Relaxed structures: amorphous Ge35Se45S20

A learned potential made each cell by melting and quenching, and DFT then relaxed it at 0 K.

A cell of the glass, with its volume free (35 Ge, 20 S and 45 Se atoms), relaxed in r2SCAN+rVV10:
100
Lattice="14.3752 0 0 0 14.3752 0 0 0 14.3752" pbc="T T T"
Ge 11.793 11.53 0.373
S 3.134 12.596 0.413
S 7.03 14.015 0.377
S 13.158 3.929 0.472
Se 6.064 10.119 0.456
Se 9.484 2.373 0.665
Ge 0.238 5.565 0.819
Se 13.723 7.746 0.98
Ge 9.17 14.369 0.976
Se 7.417 6.499 1.144
Ge 1.192 11.697 1.163
Se 12.712 0.545 1.266
Se 1.892 1.888 1.285
Se 2.084 9.477 1.411
Ge 4.032 10.818 1.444
Ge 2.827 4.045 1.536
Ge 14.028 2.402 1.891
Ge 6.544 8.506 2.081
Se 4.969 3.94 2.503
Se 10.813 6.027 2.671
Se 11.882 11.316 2.687
S 1.523 5.412 2.872
S 4.721 7.719 3.138
S 0.862 12.783 3.12
Ge 13.077 13.367 3.092
Ge 8.645 6.686 3.165
Se 9.247 13.857 3.219
Se 8.288 9.017 3.594
Se 4.492 11.475 3.695
Ge 10.687 1.458 3.765
S 13.383 3.237 3.894
Ge 4.363 2.767 4.507
S 13.331 7.862 4.571
Ge 4.164 9.325 4.588
Ge 0.923 3.991 4.694
Se 5.357 0.649 4.794
S 2.224 2.197 4.755
S 7.759 5.555 4.909
Ge 11.461 6.691 4.851
Se 12.377 0.018 5.066
Ge 3.004 6.293 5.435
Se 2.126 8.634 5.461
Se 8.905 1.971 5.597
S 12.569 11.222 5.981
Ge 9.198 4.298 6.115
Se 11.557 4.707 6.145
Se 10.3 8.233 6.246
Ge 12.552 9.04 6.312
Se 5.25 3.746 6.471
Se 5.692 9.013 6.518
S 4.775 12.559 6.521
Se 0.998 5.336 6.583
Se 0.986 13.412 6.683
Ge 5.519 1.41 7.089
Se 9.365 12.855 7.084
Se 13.314 2.242 7.446
Ge 4.579 6.834 7.443
Ge 11.382 11.908 7.787
Ge 3.068 13.298 7.789
Ge 9.547 0.859 7.899
Ge 4.957 10.873 7.952
Se 14.017 8.544 8.107
Ge 14.143 0.209 8.363
Se 8.625 4.642 8.385
Se 3.564 1.124 8.463
Se 7.143 0.843 8.618
Ge 6.524 5.747 8.683
S 10.68 10.194 9.139
S 6.857 10.949 9.055
Se 3.001 11.328 9.191
Se 3.409 7.498 9.408
Se 12.584 13.148 9.409
S 10.963 6.905 9.644
Ge 13.566 2.963 9.716
Ge 12.284 8.705 9.675
S 5.339 4.24 9.926
Se 7.338 7.526 10.086
Se 0.009 5.137 10.293
Se 0.591 1.157 10.42
Se 11.366 3.25 10.634
Ge 12.112 5.479 10.91
Ge 5.181 7.834 10.975
Ge 6.131 11.28 11.117
Se 8.789 0.814 11.613
Se 13.749 8.848 11.567
Se 5.193 13.39 11.587
S 4.601 9.818 11.813
Ge 6.197 4.576 11.942
Se 8.562 4.7 12.087
Se 8.229 11.456 12.191
Ge 7.327 13.61 12.592
Se 5.176 6.477 12.936
S 11.595 6.026 13.032
Ge 8.178 2.581 13.083
S 5.923 2.777 13.252
Ge 12.438 8.054 13.366
Se 13.974 11.842 13.776
Se 10.694 9.551 13.929
S 10.539 13.216 13.884
Se 2.324 5.425 14.029

A cell of the glass, with its volume free (35 Ge, 20 S and 45 Se atoms), relaxed in r2SCAN+rVV10:
100
Lattice="14.144 0 0 0 14.144 0 0 0 14.144" pbc="T T T"
Ge 1.759 2.23 0.115
Ge 4.473 13.131 0.198
S 0.731 0.247 0.267
S 11.516 1.683 0.878
Se 3.978 2.3 0.914
Ge 9.14 11.669 1.025
S 0.531 3.758 1.139
Se 4.192 8.181 1.064
Se 7.925 9.571 1.181
Se 0.975 11.056 1.205
Ge 5.599 10.093 1.276
Ge 2.191 13.097 1.316
S 8.782 3.722 1.599
S 6.058 13.734 1.681
Se 10.31 7.155 2.42
Se 6.486 6.505 2.661
Se 11.902 9.806 2.688
Ge 8.625 5.564 2.89
S 12.85 13.354 2.935
Ge 13.733 11.294 3.221
S 9.075 12.322 3.161
Se 3.134 4.679 3.309
S 0.632 7.25 3.299
Se 2.685 14.013 3.447
Se 6.301 2.756 3.476
Ge 2.167 9.134 3.506
Se 4.939 10.772 3.513
Ge 4.905 13.137 3.495
Ge 5.381 4.881 3.986
Ge 10.963 13.157 4.093
Se 12.708 4.454 4.238
Se 10.016 1.193 4.282
Ge 11.116 6.215 4.458
Ge 2.086 6.358 4.667
Ge 10.947 9.66 4.893
S 9.206 5.133 5.02
Se 8.595 9.219 5.055
Se 0.767 10.661 5.091
S 3.578 7.889 5.156
Ge 11.651 2.585 5.325
Se 6.107 13.747 5.436
Ge 5.487 1.896 5.509
Se 13.57 1.228 5.74
Se 3.135 2.212 5.73
S 11.968 7.816 5.778
Se 11.359 11.755 6.022
Se 5.541 5.243 6.361
Se 0.965 5.463 6.596
Se 6.594 3.264 7.12
S 10.609 2.961 7.287
Ge 8.295 9.648 7.367
S 1.957 13.077 7.393
Ge 5.292 11.02 7.631
Ge 2.798 1.002 7.725
Se 7.763 11.93 7.944
Ge 13.595 1.717 8.049
Se 6.248 8.714 7.95
Se 2.839 8.764 8.146
Ge 2.054 6.523 8.383
S 10.278 9.192 8.372
Se 12.282 3.635 8.538
Ge 10.451 6.685 8.563
S 1.414 2.32 8.856
Se 4.797 0.897 9.003
Se 3.671 4.942 9.187
Ge 0.664 12.732 9.212
Se 12.77 13.937 9.169
Se 13.841 10.57 9.316
Se 8.155 6.041 9.451
S 0.497 6.972 9.954
Ge 1.401 9.027 10.029
S 4.64 11.226 9.983
Se 10.038 12.556 10.301
Ge 3.98 13.271 10.367
Ge 7.662 11.741 10.521
Ge 10.763 9.822 10.703
Se 11.282 7.067 10.984
Se 1.785 13.39 11.19
Ge 4.298 5.668 11.326
Ge 8.962 7.075 11.36
Se 5.284 7.818 11.35
Se 8.445 9.456 11.648
Se 5.928 3.978 11.899
Se 13.118 2.222 11.994
Se 2.162 2.764 11.971
Se 9.278 2.763 12.191
Se 5.23 0.162 12.311
Se 1.878 9.674 12.269
Ge 10.32 13.108 12.581
Ge 4.352 2.469 12.714
Ge 11.08 1.308 12.856
S 2.715 5.982 12.872
Ge 3.522 8.08 12.923
S 8.285 6.271 13.35
S 5.108 11.157 13.518
Se 8.246 13.324 13.7
Ge 9.587 4.502 13.804
Se 11.795 5.338 14.012
Ge 12.834 3.262 14.14
Se 11.251 11.456 14.052

A cell of the glass, with its volume free (35 Ge, 20 S and 45 Se atoms), relaxed in r2SCAN+rVV10:
100
Lattice="14.1922 0 0 0 14.1922 0 0 0 14.1922" pbc="T T T"
Ge 1.84 0.904 0.404
Se 3.42 4.553 0.496
S 6.752 4.928 0.549
Ge 8.291 9.742 0.457
Se 1.156 12.854 0.532
S 6.162 10.415 0.556
Ge 5.453 3.04 0.729
Se 9.021 1.77 0.767
Se 11.559 8.312 1.017
Ge 8.666 4.035 1.178
S 11.805 14.057 1.165
Ge 0.827 9.68 1.526
Se 5.188 13.607 1.915
Se 2.996 10.402 2.108
Ge 13.557 13.035 2.091
Se 12.439 3.388 2.277
S 8.697 12.881 2.291
S 2.094 1.774 2.399
Se 0.92 7.516 2.528
Se 8.857 9.349 2.71
Se 13.271 10.769 2.724
Ge 3.703 4.899 2.771
Ge 8.246 0.901 3.024
Ge 11.955 1.164 3.004
Se 4.873 6.952 3.202
Ge 3.979 0.974 3.277
Se 8.812 4.767 3.432
Ge 2.996 8.381 3.396
Se 5.227 3.111 3.532
Ge 7.949 11.378 3.688
Se 1.578 4.709 3.846
S 13.706 0.068 3.936
Ge 11.123 4.529 3.867
Se 5.599 10.978 4.062
Se 11.921 6.765 4.159
Se 10.265 1.074 4.57
S 6.504 0.121 4.928
Se 2.949 0.011 5.188
Se 2.723 9.263 5.627
Se 11.676 3.685 6.033
Se 12.121 9.781 6.043
Se 8.63 11.245 5.974
Ge 7.175 2.205 6.081
Ge 1.845 5.212 6.152
Ge 12.449 5.939 6.294
Ge 6.343 10.667 6.281
Ge 4.949 13.951 6.457
S 3.944 5.729 6.701
S 0.341 6.713 6.82
Se 6.416 8.381 6.895
S 0.936 12.218 6.942
Se 1.45 3.025 6.966
Ge 4.089 7.945 7.055
Se 7.394 4.721 7.586
Ge 13.352 11.062 7.575
Se 8.881 1.133 7.727
Se 5.182 1.795 7.736
Se 5.119 12.009 7.854
Se 10.943 6.628 8.008
Se 11.729 12.807 8.133
Ge 11.468 8.884 8.197
S 12.646 1.99 8.595
Ge 9.303 3.428 8.728
Se 1.302 13.345 8.815
Ge 0.29 3.247 8.996
S 9.746 9.854 9.148
Se 3.362 8.525 9.266
Ge 13.285 14.172 9.315
Ge 7.025 0.808 9.399
Se 13.505 9.522 9.361
Se 14.181 5.507 9.73
Ge 6.5 4.818 9.751
Se 4.193 4.786 10.392
S 6.892 6.952 10.361
Ge 10.915 11.493 10.371
S 9.091 13.037 10.354
Se 1.514 2.131 10.676
Ge 4.681 7.097 10.659
Se 7.668 3.032 10.807
Se 6.694 10.333 10.966
Se 12.91 13.856 11.657
S 12.042 3.228 11.811
Ge 13.146 5.153 11.831
S 11.773 7.109 11.901
Ge 7.941 12.093 11.969
Ge 13.779 1.815 12.05
Se 3.546 11.714 12.705
Ge 5.208 10.017 12.762
Se 6.821 14.024 12.798
Se 4.184 7.88 12.851
S 3.459 1.057 13.074
Se 0.388 9.683 13.32
Se 9.648 11.248 13.409
S 8.194 7.761 13.549
Ge 13.238 7.787 13.605
Ge 4.72 13.508 13.747
Se 0.216 5.733 13.762
Ge 10.204 6.956 13.831
S 10.308 4.792 13.993
S 0.185 2.303 14.104

A cell of the glass, with its volume free (35 Ge, 20 S and 45 Se atoms), relaxed in r2SCAN+rVV10:
100
Lattice="14.3697 0 0 0 14.3697 0 0 0 14.3697" pbc="T T T"
Ge 6.324 0.098 0.126
S 3.454 4.955 0.106
Se 0.787 7.78 0.192
Se 11.245 8.974 0.218
Ge 10.999 11.346 0.175
Se 4.92 7.951 0.333
Se 7.431 3.831 0.545
Ge 2.843 8.967 0.464
Se 5.235 12.43 0.579
Se 12.337 1.395 0.694
S 9.451 12.712 0.99
Ge 2.534 3.324 1.192
S 10.922 4.986 1.208
S 12.943 11.875 1.236
Ge 0.172 1.704 1.584
Ge 4.571 6.011 1.915
Se 7.96 7.486 1.967
Se 7.208 0.555 2.315
Se 2.797 10.542 2.259
Ge 10.363 2.638 2.43
Se 0.574 3.838 2.485
Se 4.185 2.394 2.646
Ge 9.585 5.996 2.772
Ge 5.923 13.006 2.809
Ge 12.52 10.699 3.097
Ge 9.399 12.114 3.136
Se 0.786 14.345 3.111
Se 2.4 6.721 3.183
Se 13.861 8.746 3.209
S 10.43 10.143 3.496
Se 7.291 11.32 3.782
Ge 2.919 0.825 3.853
S 8.722 4.192 3.857
Ge 3.087 8.805 3.876
S 10.521 13.684 4.208
Se 12.005 2.859 4.25
S 5.269 8.972 4.33
Se 11.075 6.724 4.427
Se 4.195 13.231 4.414
Se 13.59 11.887 5.029
Ge 10.62 4.489 5.189
Ge 0.054 9.575 5.331
Se 2.83 2.149 5.805
Se 7.256 6.416 5.806
S 2.172 9.393 5.858
Ge 5.736 8.249 6.394
Ge 9.772 13.418 6.353
Se 7.518 13.798 6.539
Se 2.084 12.868 6.948
Ge 8.614 1.749 6.991
S 13.145 9.029 7.078
Ge 12.405 11.149 7.146
S 10.221 11.294 7.073
S 10.78 0.712 7.329
Se 6.752 10.179 7.338
Se 10.175 4.572 7.439
Ge 9.269 6.939 7.428
Ge 1.89 0.802 7.476
Se 4.185 6.884 7.543
S 5.506 3.438 7.737
Se 14.015 1.472 7.81
Ge 6.157 5.559 7.818
Ge 1.243 12.111 9.041
Se 13.197 12.312 9.014
Se 7.718 6.327 9.356
Se 2.24 10.025 9.403
Se 8.551 1.787 9.484
Se 13.145 4.547 9.533
Ge 6.375 2.501 9.601
Ge 2.891 0.936 9.695
Ge 7.102 9.832 9.691
Se 5.177 0.458 9.885
Ge 14.298 2.527 9.9
Se 9.33 9.084 10.273
Se 7.47 12.088 10.534
Se 2.157 2.985 10.618
Se 5.335 8.748 10.773
Ge 4.068 10.886 10.912
Se 1.753 13.545 10.865
Se 1.729 6.597 11.083
Se 13.512 9.316 11.182
Se 6.067 4.061 11.377
Ge 13.926 5.691 11.415
Se 13.094 1.158 11.45
Ge 9.016 10.858 11.835
Se 12.33 7.405 11.87
Ge 1.048 8.53 12.325
S 10.887 11.99 12.392
S 10.362 3.203 12.46
Se 9.013 6.56 12.628
S 7.869 0.651 12.941
S 2.532 10.169 12.858
Ge 12.494 2.77 13.042
Ge 6.627 2.547 13.058
S 13.862 4.495 13.352
Se 7.683 10.051 13.656
S 4.793 1.543 13.757
Ge 9.424 4.628 13.903
S 1.64 1.685 14.293
Ge 9.013 8.239 14.309

A cell of the glass, with its volume free (35 Ge, 20 S and 45 Se atoms), relaxed in r2SCAN+rVV10:
100
Lattice="14.2117 0 0 0 14.2117 0 0 0 14.2117" pbc="T T T"
Ge 11.022 5.193 0.146
S 13.853 0.512 0.393
S 3.27 1.376 0.455
Se 11.34 2.912 0.474
Ge 1.673 9.927 0.765
Ge 2.262 3.313 0.917
Se 5.992 7.465 0.879
Se 12.607 6.614 1.1
Se 4.007 4.881 1.177
Se 9.049 5.819 1.224
S 3.769 10.554 1.229
Se 7.264 2.555 1.694
Se 9.285 13.817 1.725
Se 9.839 9.468 1.876
Se 5.437 13.238 2.115
Ge 10.608 7.262 2.313
Ge 4.761 8.854 2.399
Ge 3.658 0.565 2.501
Ge 0.063 1.162 2.503
S 0.385 9.897 2.606
Ge 7.281 0.424 2.737
Se 0.768 3.407 2.739
Ge 5.448 3.664 2.715
S 12.147 12.121 3.348
Se 1.635 13.754 3.31
Se 3.062 7.561 3.458
Ge 10.825 13.884 3.583
Ge 10.682 10.496 3.841
S 6.163 5.382 3.928
Se 6.349 9.522 3.926
Se 12.381 1.415 3.956
Se 4.224 2.223 4.111
Ge 1.95 9.542 4.143
Se 9.731 3.599 4.253
Ge 10.895 6.925 4.721
Se 3.299 11.483 4.676
S 7.349 0.403 4.963
S 8.928 11.24 5.014
Se 11.969 8.998 5.135
Ge 7.994 4.823 5.17
S 12.541 5.644 5.373
Ge 9.207 13.437 5.383
Se 8.736 7.029 5.715
Ge 4.918 9.35 6.031
Ge 11.458 3.692 6.122
S 0.984 9.331 6.159
Se 1.714 5.801 6.34
S 1.619 2.017 6.385
Ge 2.065 11.21 6.71
S 7.157 3.67 6.93
S 6.502 10.937 7.012
Se 0.527 12.943 7.037
Se 5.611 7.148 7.193
Se 4.453 14.171 7.156
Se 11.848 11.348 7.321
Ge 2.156 0.306 7.721
Ge 1.845 3.838 7.651
Se 9.173 14.116 7.66
Ge 3.528 6.345 7.855
Se 12.454 1.078 8.003
S 10.583 4.842 8.043
Ge 5.083 12.099 8.154
S 3.875 4.192 8.476
Ge 8.533 4.308 8.54
Ge 11.24 13.298 8.543
Se 3.235 10.805 8.775
Ge 0.361 7.521 8.941
S 0.124 3.935 9.092
Se 10.923 8.315 9.242
Se 7.436 6.212 9.542
Ge 11.986 10.427 9.492
S 2.578 7.351 9.615
Ge 13.958 1.82 9.693
Se 1.782 0.648 10.049
Se 8.821 2.543 10.138
Se 0.136 10.141 10.054
Se 6.545 12.622 10.139
Se 4.84 2.183 10.728
Se 11.136 12.283 10.719
S 13.902 6.651 11.08
Ge 11.893 7.492 11.24
Se 12.416 1.818 11.471
Ge 5.48 0.137 11.621
Ge 7.022 2.67 11.63
Se 4.944 9.116 11.557
Ge 8.341 6.023 11.696
Se 10.748 5.4 11.835
Ge 5.528 11.327 11.996
Ge 14.156 9.677 12.433
S 8.54 8.093 12.515
Se 3.84 12.904 12.515
S 7.23 0.762 12.847
Se 11.836 9.298 12.799
Se 7.074 4.561 13.079
Se 0.988 3.888 13.181
Ge 6.59 8.835 13.297
Ge 13.379 2.408 13.543
Se 1.376 8.095 13.466
Se 0.633 11.599 13.622
Se 7.157 11.111 13.698

A cell of the glass, with its volume free (35 Ge, 20 S and 45 Se atoms), relaxed in r2SCAN+rVV10:
100
Lattice="14.3505 0 0 0 14.3505 0 0 0 14.3505" pbc="T T T"
Se 8.189 10.054 0.204
Se 6.968 14.026 0.318
Se 3.435 0.473 0.365
Ge 13.81 9.553 0.606
S 7.767 6.428 0.657
Ge 7.83 4.212 0.917
Ge 5.489 1.401 1.071
S 1.503 8.968 1.106
Ge 10.641 1.807 1.242
Ge 6.077 10.426 1.184
Se 4.74 8.525 1.715
Se 9.674 14.178 2.022
Ge 6.417 7.016 2.36
Se 12.091 3.186 2.546
Se 12.589 10.429 2.469
S 13.911 14.115 2.478
Se 1.534 3.18 2.879
Se 8.408 3.687 3.148
Se 4.845 5.388 3.098
S 6.709 11.511 3.058
Ge 13.915 1.878 3.159
Se 5.193 1.536 3.403
S 13.324 6.705 3.633
Ge 6.188 3.625 3.906
S 7.737 7.924 3.916
Ge 13.44 8.928 4.071
Se 2.668 12.732 4.341
Ge 9.575 14.199 4.396
S 1.29 9.084 4.472
Ge 0.499 13.597 4.451
Ge 6.699 9.814 4.552
S 10.3 12.105 4.775
Ge 1.654 2.91 5.245
Se 4.413 9.474 5.164
S 14.277 1.352 5.434
Se 7.396 13.928 5.35
Se 10.814 1.408 5.537
Ge 1.481 11.015 5.548
Se 10.764 5.134 5.672
Ge 12.591 6.635 5.742
S 13.85 12.091 5.721
S 3.434 1.878 6.093
S 6.615 3.758 6.084
Se 12.136 8.943 6.069
Ge 8.739 12.242 6.397
Se 7.825 10.079 6.613
Se 3.428 5.652 6.791
Ge 4.589 3.594 6.979
Ge 1.31 4.619 7.006
Ge 11.624 13.86 7.123
S 14.146 6.221 7.336
Ge 4.29 10.296 7.392
S 2.099 10.731 7.657
Ge 9.849 5.142 7.861
Se 5.473 12.29 8.005
Se 7.954 6.579 8.285
Se 9.378 2.861 8.351
Se 9.577 13.05 8.395
S 12.32 1.204 8.646
Se 4.825 8.454 8.763
Se 0.903 3.231 8.878
Se 2.331 0.004 9.13
Se 5.098 2.956 9.165
S 11.15 6.028 9.444
Se 13.615 12.143 9.666
Ge 2.905 2.28 9.775
Ge 4.092 12.95 9.856
Ge 12.947 14.302 10.292
Ge 9.124 6.438 10.359
Ge 9.809 2.902 10.688
S 13.132 8.948 10.7
Ge 5.19 9.776 10.668
Se 7.262 10.925 10.725
Se 0.231 5.861 10.946
S 3.329 11.095 10.875
S 11.871 3.605 11.326
Se 5.443 14.224 11.333
Se 9.014 0.776 11.458
Se 0.309 0.956 11.587
Se 8.271 4.534 11.574
Ge 12.886 10.964 11.585
Ge 11.035 13.973 11.852
Se 3.028 2.937 12.05
Se 9.619 8.075 11.963
S 5.652 8.194 12.211
Se 10.635 11.686 12.237
Ge 14.27 7.811 12.342
Ge 7.612 9.262 12.381
Ge 1.508 4.742 12.577
Ge 13.13 2.359 12.703
Ge 2.228 8.467 13.27
Se 14.288 11.382 13.436
Ge 4.98 13.431 13.543
Se 2.814 6.093 13.925
Se 12.094 0.593 14.018
Se 4.409 11.194 14.019
Se 9.765 3.461 14.13
Se 12.56 7.766 14.081
Se 14.252 3.809 14.152
Se 5.819 3.44 14.284
